Relaxed structures: Fm-3m Au(111) on C2/c CaAl4O7(11-1)

9 cells of Au(111) on 1 of CaAl4O7(11-1), with [2-31] along [1-10]; the film is strained by +1.6% and −3.9% in the plane and +1.5% along its normal. The learned potential PET-MAD placed the film on the substrate, for up to three pairs of terminations. DFT then relaxed up to 6 Å on each side of the interface, with the rest of the substrate held and the rest of the film rigid, and the same atoms of each slab alone.

The interface (Al32Au45Ca8O56), relaxed in r2SCAN+rVV10:
141
Lattice="7.7944 0 0 -1.4728 8.2568 0 0 0 43.2" pbc="T T F"
O -0.785 6.579 6.939
Ca 6.793 4.401 7.45
Ca 0.949 7.727 7.548
O 1.423 4.247 7.587
O 5.956 0.109 7.702
O 4.483 2.694 7.827
Al 5.707 7.156 8.001
Al 2.758 3.06 8.063
O 1.884 1.559 8.176
O 5.058 5.545 8.358
Al 5.45 1.45 8.681
Al 1.427 4.997 9.195
O 7.008 2.256 9.339
O 1.77 6.695 9.347
O -1.093 7.832 9.347
Al 0.734 1.274 9.474
O 2.811 3.996 9.639
Al 4.334 4.877 9.745
O 4.642 0.852 10.12
O -0.057 4.803 10.063
Al 2.773 7.487 10.555
Al 6.846 3.452 10.709
O 5.152 3.726 10.734
O 4.04 6.265 10.842
O 1.455 1.611 11.04
Ca -0.333 6.915 11.31
Ca 3.673 2.213 11.755
O 1.837 7.599 12.042
O -0.519 2.957 12.366
Al 4.377 5.556 12.42
Al 0.701 1.672 12.626
O 6.117 5.414 12.585
O 3.334 4.252 12.845
O 0.119 0.062 12.894
Al 6.933 4.234 13.594
O 4.054 6.855 13.63
Al 2.537 7.807 13.642
O 4.503 1.224 13.866
O 1.721 2.277 13.907
Al 2.214 3.951 14.131
O 0.697 4.902 14.143
Al 5.613 7.524 14.179
O 6.105 3.439 14.878
O 1.417 7.506 14.928
Al 5.523 1.829 15.147
O 6.429 6.344 15.188
O 6.743 0.544 15.407
Al 0.374 6.202 15.352
O 2.892 4.173 15.724
Ca 2.464 1.313 15.922
Ca 5.044 4.79 16.453
O 4.615 1.931 16.651
O 0.765 5.559 16.968
Al 5.661 8.159 17.023
Al 1.984 4.274 17.228
O -0.393 8.016 17.187
O 4.618 6.854 17.447
O 1.403 2.665 17.497
O 6.811 1.201 18.232
Al 5.294 2.153 18.244
Al 0.422 6.837 18.196
O 5.787 3.827 18.468
O 3.005 4.879 18.509
Al 3.498 6.554 18.733
O 1.981 7.505 18.745
Al 0.575 1.87 18.782
O 4.185 1.841 19.536
O -0.418 6.041 19.475
O 1.397 0.695 19.793
Al 6.815 4.423 19.756
Al 3.138 0.541 19.972
O 0.235 3.122 20.041
O 4.186 6.801 20.304
Ca 3.765 3.915 20.509
Ca 6.283 7.47 20.989
O 5.899 4.498 21.254
O 2.057 8.151 21.594
Al 0.696 2.547 21.684
O 2.44 2.36 21.797
Al 3.305 6.872 21.827
O 2.747 5.258 22.064
O 7.506 1.235 22.242
Al 3.225 1.181 22.814
O 0.398 3.9 22.802
Al 6.664 4.834 22.787
O -0.657 6.519 22.849
O 4.367 7.464 23.042
Al 6.309 0.797 23.404
O 4.818 1.796 23.395
Al 1.913 4.597 23.422
O 2.342 0.468 24.116
O 5.736 4.397 24.166
Al 0.258 7.126 24.157
Al 4.563 3.214 24.435
O 2.859 3.48 24.384
O 1.461 5.918 24.488
Au 7.463 1.287 25.804
Au -1.073 6.928 26.437
Au 3.976 7.723 26.426
Au 2.694 0.414 26.547
Au 1.918 3.044 26.481
Au -0.659 4.049 26.531
Au 4.934 2.198 26.688
Au 4.512 5.024 26.67
Au 1.729 5.857 26.652
Au 1.042 0.102 28.887
Au 3.266 1.927 28.928
Au 0.525 2.822 28.855
Au 2.793 4.678 28.935
Au 0.022 5.601 28.908
Au 5.104 6.545 28.942
Au 2.361 7.454 28.897
Au 6.105 0.998 28.964
Au 5.567 3.755 28.992
Au 4.42 0.727 31.3
Au 1.659 1.644 31.3
Au 6.691 2.562 31.3
Au 3.93 3.479 31.3
Au 1.168 4.396 31.3
Au 6.2 5.314 31.3
Au 3.439 6.231 31.3
Au 0.677 7.149 31.3
Au 5.71 8.066 31.3
Au 2.75 0.424 33.71
Au -0.012 1.341 33.71
Au 5.021 2.259 33.71
Au 2.259 3.176 33.71
Au -0.503 4.094 33.71
Au 4.53 5.011 33.71
Au 1.768 5.929 33.71
Au -0.994 6.846 33.71
Au 4.039 7.764 33.71
Au 1.081 0.118 36.184
Au 6.114 1.036 36.184
Au 3.352 1.953 36.184
Au 0.591 2.87 36.184
Au 5.623 3.788 36.184
Au 2.861 4.705 36.184
Au 0.1 5.623 36.184
Au 5.132 6.54 36.184
Au 2.37 7.458 36.184

The strained slab of Fm-3m Au(111) alone (Au45), relaxed in r2SCAN+rVV10:
45
Lattice="7.7944 0 0 -1.4728 8.2568 0 0 0 23.04" pbc="T T F"
Au 2.699 0.419 6.725
Au -0.063 1.336 6.725
Au 4.969 2.253 6.725
Au 2.208 3.171 6.725
Au -0.554 4.088 6.726
Au 4.48 5.006 6.726
Au 1.718 5.923 6.726
Au -1.044 6.841 6.725
Au 3.989 7.758 6.725
Au 1.047 0.102 9.141
Au 6.08 1.02 9.141
Au 3.318 1.937 9.141
Au 0.556 2.854 9.141
Au 5.588 3.772 9.141
Au 2.827 4.689 9.141
Au 0.065 5.607 9.141
Au 5.098 6.524 9.141
Au 2.336 7.442 9.141
Au 4.43 0.713 11.522
Au 1.668 1.631 11.522
Au 6.701 2.548 11.522
Au 3.939 3.466 11.522
Au 1.177 4.383 11.522
Au 6.21 5.3 11.522
Au 3.448 6.218 11.522
Au 0.686 7.135 11.522
Au 5.719 8.053 11.522
Au 2.76 0.411 13.932
Au -0.002 1.328 13.932
Au 5.03 2.246 13.932
Au 2.269 3.163 13.932
Au -0.493 4.08 13.932
Au 4.54 4.998 13.932
Au 1.778 5.915 13.932
Au -0.984 6.833 13.932
Au 4.048 7.75 13.932
Au 1.091 0.105 16.406
Au 6.124 1.022 16.406
Au 3.362 1.94 16.406
Au 0.6 2.857 16.406
Au 5.633 3.774 16.406
Au 2.871 4.692 16.406
Au 0.109 5.609 16.406
Au 5.142 6.527 16.406
Au 2.38 7.444 16.406

The interface (Al32Au45Ca8O56), relaxed in r2SCAN+rVV10:
141
Lattice="7.7944 0 0 -1.4728 8.2568 0 0 0 43.2" pbc="T T F"
O 6.026 0.185 6.834
O 4.657 2.745 7.076
O 1.674 1.76 7.189
Al 2.997 2.747 7.198
O 5.372 5.603 7.351
Al 5.573 7.266 7.453
Al 5.597 1.502 7.853
O 2.724 4.308 7.983
Al 4.402 4.862 8.531
Al 1.361 5.25 8.466
O 1.58 6.902 8.477
Al 0.794 1.302 8.599
O 7.06 2.226 8.61
O -1.127 7.874 8.612
O 4.705 0.909 9.254
O 0.05 4.788 9.392
Al 2.745 7.548 9.579
O 5.044 3.791 9.743
Al 6.768 3.491 9.8
O 3.957 6.208 9.755
O 1.581 1.663 10.139
Ca -0.261 6.936 10.457
Ca 3.731 2.172 10.94
O 1.866 7.63 11.103
O 7.223 2.93 11.43
Al 4.371 5.55 11.4
Al 0.689 1.679 11.665
O 6.109 5.432 11.65
O 0.119 0.062 11.938
O 3.279 4.287 11.854
Al 6.933 4.234 12.637
O 4.054 6.855 12.674
Al 2.537 7.807 12.685
O 4.503 1.224 12.909
O 1.721 2.277 12.951
Al 2.214 3.951 13.175
O 0.697 4.902 13.187
Al 5.613 7.524 13.223
O 6.105 3.439 13.922
O 1.417 7.506 13.972
Al 5.523 1.829 14.191
O 6.429 6.344 14.232
Al 0.374 6.202 14.396
O 6.743 0.544 14.45
O 2.892 4.173 14.768
Ca 2.464 1.313 14.966
Ca 5.044 4.79 15.496
O 4.615 1.931 15.695
O 0.765 5.559 16.012
Al 5.661 8.159 16.067
O -0.393 8.016 16.231
Al 1.984 4.274 16.272
O 1.403 2.665 16.541
O 4.618 6.854 16.491
Al 0.422 6.837 17.24
O 6.811 1.201 17.276
Al 5.294 2.153 17.288
O 5.787 3.827 17.512
O 3.005 4.879 17.553
Al 0.575 1.87 17.826
Al 3.498 6.554 17.777
O 1.981 7.505 17.789
O -0.406 6.041 18.525
O 4.173 1.852 18.574
O 1.391 0.69 18.834
Al 6.807 4.432 18.793
Al 3.131 0.547 18.999
O 0.233 3.147 19.053
O 4.188 6.762 19.382
Ca 3.818 3.89 19.681
Ca 6.37 7.452 20.096
O 6.029 4.478 20.366
O 1.991 8.11 20.585
O 2.344 2.388 20.718
Al 0.647 2.644 20.711
Al 3.253 6.885 20.867
O 7.544 1.286 21.322
O 2.824 5.272 21.311
Al 3.156 1.228 21.702
O 4.68 2.083 21.853
Al 6.733 4.821 21.936
O -0.613 6.501 22.005
O 0.464 3.835 22.091
O 4.252 7.652 22.093
Al 6.089 1.093 22.243
Al 2.023 4.637 22.731
O 2.392 0.529 23.063
O 5.559 4.56 23.203
Al 4.742 3.034 23.439
Al 0.308 7.164 23.37
O 2.974 3.377 23.56
O 6.149 1.875 23.83
O 1.541 5.979 23.754
Ca 4.848 6.549 23.949
Ca 0.764 1.82 23.965
O -1.045 7.657 24.439
Au 2.046 3.597 26.54
Au 1.696 6.351 26.535
Au 2.662 0.894 26.641
Au 4.842 2.72 26.551
Au -0.673 4.54 26.57
Au -1.063 7.332 26.599
Au 4.374 5.424 26.691
Au 3.87 8.209 26.658
Au -0.225 1.83 26.78
Au 0.947 0.579 29.043
Au 3.209 2.425 29.035
Au 5.493 4.235 29.047
Au 2.704 5.162 29.038
Au -0.04 6.094 28.96
Au 5.023 7.001 29.024
Au 2.211 7.896 29.036
Au 5.932 1.482 29.07
Au 0.465 3.359 29.067
Au 7.084 0.274 31.413
Au 4.322 1.192 31.413
Au 1.56 2.109 31.413
Au 6.593 3.026 31.413
Au 3.831 3.944 31.413
Au 1.069 4.861 31.413
Au 6.102 5.779 31.413
Au 3.34 6.696 31.413
Au 0.579 7.614 31.413
Au 2.652 0.889 33.823
Au -0.11 1.807 33.823
Au 4.923 2.724 33.823
Au 2.161 3.642 33.823
Au -0.601 4.559 33.823
Au 4.432 5.476 33.823
Au 1.67 6.394 33.823
Au -1.092 7.311 33.823
Au 3.941 8.229 33.823
Au 0.983 0.583 36.297
Au 6.016 1.501 36.297
Au 3.254 2.418 36.297
Au 0.492 3.336 36.297
Au 5.525 4.253 36.297
Au 2.763 5.17 36.297
Au 0.001 6.088 36.297
Au 5.034 7.005 36.297
Au 2.272 7.923 36.297

The interface (Al32Au45Ca8O56), relaxed in r2SCAN+rVV10:
141
Lattice="7.7944 0 0 -1.4728 8.2568 0 0 0 43.2" pbc="T T F"
O 1.277 4.277 6.983
Ca 6.78 3.909 7.177
O 5.773 0.108 7.284
O 4.442 2.795 7.416
Al 2.629 3.073 7.5
O 1.761 1.622 7.629
O 5.203 5.51 7.784
Al 5.303 7.218 7.99
Al 5.264 1.45 8.253
Al 1.33 5.114 8.555
O 6.93 2.191 8.82
Al 0.748 1.224 8.935
O 2.729 4.112 8.996
O 1.563 6.747 8.964
O -1.252 7.814 8.982
Al 4.316 4.798 9.137
O -0.164 4.726 9.396
O 4.625 0.835 9.734
Al 2.687 7.456 10.042
Al 6.808 3.41 10.179
O 5.104 3.694 10.195
O 4.064 6.261 10.212
O 1.458 1.602 10.507
Ca -0.274 6.87 10.78
Ca 3.638 2.191 11.283
O 1.815 7.55 11.555
O -0.499 2.969 11.813
Al 4.383 5.557 11.87
O 6.117 5.414 12.044
Al 0.701 1.672 12.085
O 3.334 4.252 12.304
O 0.119 0.062 12.353
Al 6.933 4.234 13.053
O 4.054 6.855 13.089
Al 2.537 7.807 13.101
O 4.503 1.224 13.325
O 1.721 2.277 13.366
Al 2.214 3.951 13.59
O 0.697 4.902 13.602
Al 5.613 7.524 13.638
O 6.105 3.439 14.337
O 1.417 7.506 14.387
Al 5.523 1.829 14.606
O 6.429 6.344 14.647
Al 0.374 6.202 14.811
O 6.743 0.544 14.866
O 2.892 4.173 15.183
Ca 2.464 1.313 15.382
Ca 5.044 4.79 15.912
O 4.615 1.931 16.11
O 0.765 5.559 16.427
Al 5.661 8.159 16.482
O -0.393 8.016 16.646
Al 1.984 4.274 16.687
O 4.618 6.854 16.906
O 1.403 2.665 16.956
O 6.811 1.201 17.692
Al 5.294 2.153 17.703
Al 0.422 6.837 17.655
O 5.787 3.827 17.927
O 3.005 4.879 17.969
Al 0.575 1.87 18.241
Al 3.498 6.554 18.193
O 1.981 7.505 18.204
O -0.406 6.041 18.94
O 4.173 1.852 18.989
Al 6.815 4.438 19.225
O 1.376 0.705 19.284
Al 3.123 0.552 19.42
O 0.249 3.145 19.483
O 4.264 6.768 19.716
Ca 3.817 3.915 19.976
Ca 6.332 7.42 20.619
O 5.982 4.492 20.781
O 2.074 8.103 21.008
Al 0.74 2.57 21.086
O 2.47 2.307 21.244
Al 3.359 6.872 21.204
O 2.785 5.274 21.479
O -0.234 1.346 21.851
Al 3.24 1.092 22.242
O 0.539 3.893 22.343
O 4.497 7.441 22.331
Al 6.707 4.745 22.367
O -0.633 6.424 22.534
Al 2.054 4.738 22.929
Al 6.3 0.732 22.956
O 4.75 1.654 22.958
O 2.214 0.469 23.503
O 5.881 4.078 23.716
O 2.883 3.478 23.832
Al 0.303 7.08 23.825
Ca 0.873 2.206 24.004
Al 4.56 3.063 24.049
O 1.633 5.992 24.063
O 6.966 0.956 24.539
Au -0.901 6.778 26.221
Au 2.722 0.365 26.45
Au 4.655 4.992 26.444
Au 1.849 5.84 26.4
Au 4.886 2.223 26.469
Au -0.494 4.044 26.485
Au 3.986 7.683 26.489
Au -0.12 1.205 26.63
Au 2.207 3.104 26.595
Au 5.175 6.505 28.84
Au 2.36 7.398 28.85
Au 1.067 0.056 28.882
Au 6.035 0.98 28.917
Au 3.322 1.898 28.932
Au 0.546 2.814 28.893
Au 5.609 3.747 28.898
Au 2.882 4.694 28.867
Au 0.119 5.584 28.863
Au 4.447 0.693 31.259
Au 1.685 1.611 31.259
Au 6.717 2.528 31.259
Au 3.956 3.446 31.259
Au 1.194 4.363 31.259
Au 6.226 5.28 31.259
Au 3.465 6.198 31.259
Au 0.703 7.115 31.259
Au 5.736 8.033 31.259
Au 2.776 0.391 33.669
Au 0.014 1.308 33.669
Au 5.047 2.226 33.669
Au 2.285 3.143 33.669
Au -0.477 4.06 33.669
Au 4.556 4.978 33.669
Au 1.794 5.895 33.669
Au -0.968 6.813 33.669
Au 4.065 7.73 33.669
Au 1.107 0.085 36.143
Au 6.14 1.002 36.143
Au 3.378 1.92 36.143
Au 0.617 2.837 36.143
Au 5.649 3.755 36.143
Au 2.887 4.672 36.143
Au 0.126 5.589 36.143
Au 5.158 6.507 36.143
Au 2.396 7.424 36.143
